Relaxed surfaces of PtO3Sr2 (Ama2)

Miller indices refer to the conventional cell with roughly a = 4.0 Å, b = 27.1 Å, c = 3.6 Å. A slab's termination, or an adsorbate's site, needn't be the most stable one. Unless it was free, the lattice is the bulk crystal's, which may come from another functional.

A (131) slab (30 O, 10 Pt and 20 Sr atoms), relaxed in r2SCAN+rVV10 with the first 24 atoms held:
60
Lattice="5.308 0 0 -1.6503 14.1929 0 0 0 28.72" pbc="T T F"
Sr 3.824 6.072 12.149
O 1.176 6.127 12.159
O 2.218 10.894 12.369
O 3.859 8.379 12.781
Pt 2.373 12.905 12.779
Sr 1.153 8.603 12.905
Sr 1.368 0.416 13.276
O 4.074 0.672 13.292
Pt 3.807 10.307 13.401
O 1.391 2.905 13.975
Sr 4.039 2.957 13.997
O 3.652 12.224 14.134
Sr 1.385 5.333 14.689
O 4.045 5.388 14.698
O -0.221 10.154 14.909
O 1.42 7.639 15.321
Pt -0.066 12.165 15.319
Sr 4.022 7.864 15.445
Sr 2.587 13.869 15.816
O -0.014 14.125 15.832
Pt 1.369 9.568 15.941
Sr 1.601 2.218 16.537
O 4.261 2.166 16.515
O 1.214 11.485 16.674
O 3.669 2.736 7.389
Pt 4.198 0.959 7.854
Sr 1.39 2.291 8.109
O 3.091 13.702 8.936
Sr 3.896 4.553 9.021
O 1.203 4.432 9.146
O -0.554 11.584 9.66
Sr 1.162 6.852 9.751
O 3.786 6.856 9.805
Pt -0.618 13.544 10.011
Sr 3.713 9.401 10.306
O 1.051 9.132 10.415
O 1.186 1.337 10.577
Sr 3.839 1.058 10.82
Pt 0.891 11.095 10.872
O 3.873 3.594 11.407
Sr 1.223 3.644 11.475
O 0.822 13.097 11.469
Sr 4.201 4.64 17.202
O 1.552 4.698 17.264
O 2.903 9.382 17.264
Pt 2.856 11.383 17.834
Sr 1.577 7.221 17.851
O 4.239 6.947 18.079
O 2.724 13.356 18.28
Sr 0.047 13.077 18.414
Pt -0.905 8.933 18.648
O 1.637 1.447 18.879
Sr 4.261 1.449 18.938
O -0.937 10.899 18.961
O 4.223 3.862 19.532
Sr 1.526 3.751 19.666
O 0.689 8.778 19.733
Sr 4.032 6.006 20.57
Pt 1.232 7.309 20.8
O 1.773 5.545 21.313

A (010) slab (6 O, 2 Pt and 4 Sr atoms), relaxed in r2SCAN+rVV10:
12
Lattice="3.5977 0 0 0 3.9028 0 0 0 26.553" pbc="T T F"
Sr 3.564 2.927 7.742
O 1.756 0.976 7.852
O 3.522 2.927 10.086
Sr 1.796 0.976 10.348
Pt 3.592 2.927 12.116
O 0.215 0.976 12.396
O 0.215 2.927 14.157
Pt 3.592 0.976 14.437
Sr 1.796 2.927 16.205
O 3.522 0.976 16.467
O 1.756 2.927 18.701
Sr 3.564 0.976 18.811

A (101) slab (48 O, 16 Pt and 32 Sr atoms), relaxed in r2SCAN+rVV10 with the first 36 atoms held:
96
Lattice="5.308 0 0 0 27.2541 0 0 0 25.9809" pbc="T T F"
O 1.205 3.185 11.444
O 3.859 10.442 11.444
Pt 1.153 1.16 11.5
Sr 3.807 2.935 11.5
O 3.83 5.521 11.476
Sr 1.17 5.576 11.482
O 1.176 8.106 11.476
Sr 3.824 8.051 11.482
Sr 1.153 10.692 11.5
Pt 3.807 12.467 11.5
O 3.652 14.513 11.668
O 0.998 26.369 11.668
Pt 5.242 14.787 12.822
Sr 2.587 16.562 12.823
O 5.294 16.812 12.766
O 2.61 19.148 12.798
Sr 5.258 19.204 12.805
Sr 2.604 21.678 12.805
O 5.264 21.733 12.798
O 2.64 24.069 12.766
Sr 5.241 24.319 12.823
Pt 2.588 26.094 12.822
O 2.433 0.885 12.99
O 5.087 12.742 12.99
Pt 4.023 1.16 14.145
Sr 1.368 2.935 14.146
O 4.074 3.185 14.089
O 1.391 5.521 14.121
Sr 4.039 5.576 14.127
Sr 1.385 8.051 14.127
O 4.045 8.106 14.121
O 1.42 10.442 14.089
Sr 4.022 10.692 14.146
Pt 1.369 12.467 14.145
O 1.214 14.513 14.313
O 3.868 26.369 14.313
O 2.143 1.295 7.597
Pt 0.684 12.474 8.402
Pt 3.518 1.152 8.802
Sr 0.999 3.028 8.802
O 0.792 10.575 8.775
Sr 1.046 8.066 8.936
Sr 3.559 10.723 8.857
O 0.74 14.297 8.943
O 3.5 26.381 8.934
O 3.691 3.174 8.996
O 1.044 5.604 9.014
Sr 3.716 5.598 8.954
O 3.633 8.138 9.02
O 5.044 0.901 10.109
Pt 2.274 14.606 10.124
Sr 5.12 16.483 10.141
Sr 2.487 24.362 10.1
O 2.395 12.569 10.19
Pt 5.008 26.121 10.153
O 2.387 16.667 10.275
Sr 2.522 19.15 10.253
O 5.138 19.11 10.344
O 2.496 21.678 10.348
Sr 5.182 21.672 10.256
O 5.079 24.096 10.31
Sr 0.039 16.571 15.367
O 0.072 19.186 15.416
Sr 2.717 19.189 15.365
Sr 0.069 21.753 15.379
Sr 2.734 24.395 15.427
O 0.087 1.094 15.506
O 2.766 16.737 15.544
O 2.734 21.755 15.458
O 0.102 24.238 15.65
O 2.531 12.665 15.772
Pt 2.619 14.703 15.789
Pt 0.064 26.344 15.77
O 4.22 5.506 16.58
Sr 4.123 8.037 16.637
O 1.511 8.067 16.604
O 4.259 10.425 16.593
Sr 1.493 5.605 16.683
Sr 4.264 2.987 16.771
Sr 1.453 10.643 16.833
O 1.746 3.182 16.918
Pt 4.147 12.412 16.953
Pt 1.736 1.307 17.452
O 3.756 14.398 17.456
O 0.884 26.843 17.541
Pt 0.541 14.661 17.665
O 0.302 16.753 17.783
O 0.514 12.681 17.915
Sr 0.157 19.184 17.876
O 2.85 19.161 17.871
Sr 2.806 21.632 17.929
O 0.199 21.697 17.874
Pt 2.517 25.969 17.963
Sr 2.862 16.704 18.078
Sr 0.154 24.133 18.113
O 3.059 24.069 18.105

A (111) slab (24 O, 8 Pt and 16 Sr atoms), relaxed in r2SCAN+rVV10 with the first 24 atoms held:
48
Lattice="5.308 0 0 1.2192 13.6911 0 0 0 24.7861" pbc="T T F"
O 2.218 12.219 10.333
Pt 1.153 0.58 10.363
Sr 3.807 2.346 10.535
O 1.205 2.601 10.503
O 3.83 4.923 10.76
Sr 1.17 4.978 10.772
Sr 3.824 7.44 11.011
O 1.176 7.496 11.01
O 3.859 9.824 11.204
Sr 1.153 10.068 11.285
Pt 3.807 11.834 11.455
O 2.433 0.163 11.82
Pt 4.023 0.325 12.996
O 5.087 11.963 12.966
O 4.074 2.346 13.136
Sr 1.368 2.091 13.168
O 1.391 4.667 13.393
Sr 4.039 4.722 13.405
Sr 1.385 7.185 13.644
O 4.045 7.241 13.643
O 1.42 9.568 13.837
Sr 4.022 9.812 13.918
Pt 1.369 11.579 14.088
O 1.214 13.598 14.453
Pt 3.332 0.909 7.305
O 4.613 12.726 7.644
O 3.442 2.775 7.846
Sr 0.9 2.605 7.904
Sr 3.692 5.263 8.241
O 0.971 5.199 8.318
Sr 1.056 7.753 8.501
O 3.672 7.756 8.558
Sr 3.673 10.418 8.636
O 0.934 10.225 8.717
Pt 6.146 12.288 8.783
O 5.068 0.617 9.036
Pt 1.561 0.019 15.706
O 1.596 2.054 15.666
O 2.513 11.655 15.733
Sr 4.136 1.819 15.83
O 4.155 4.444 15.859
Sr 1.466 4.457 15.911
Sr 4.132 6.933 16.148
O 1.522 6.99 16.099
O 4.314 9.377 16.36
Sr 1.533 9.459 16.487
Pt 4.474 11.422 16.6
O 4.381 13.39 16.777
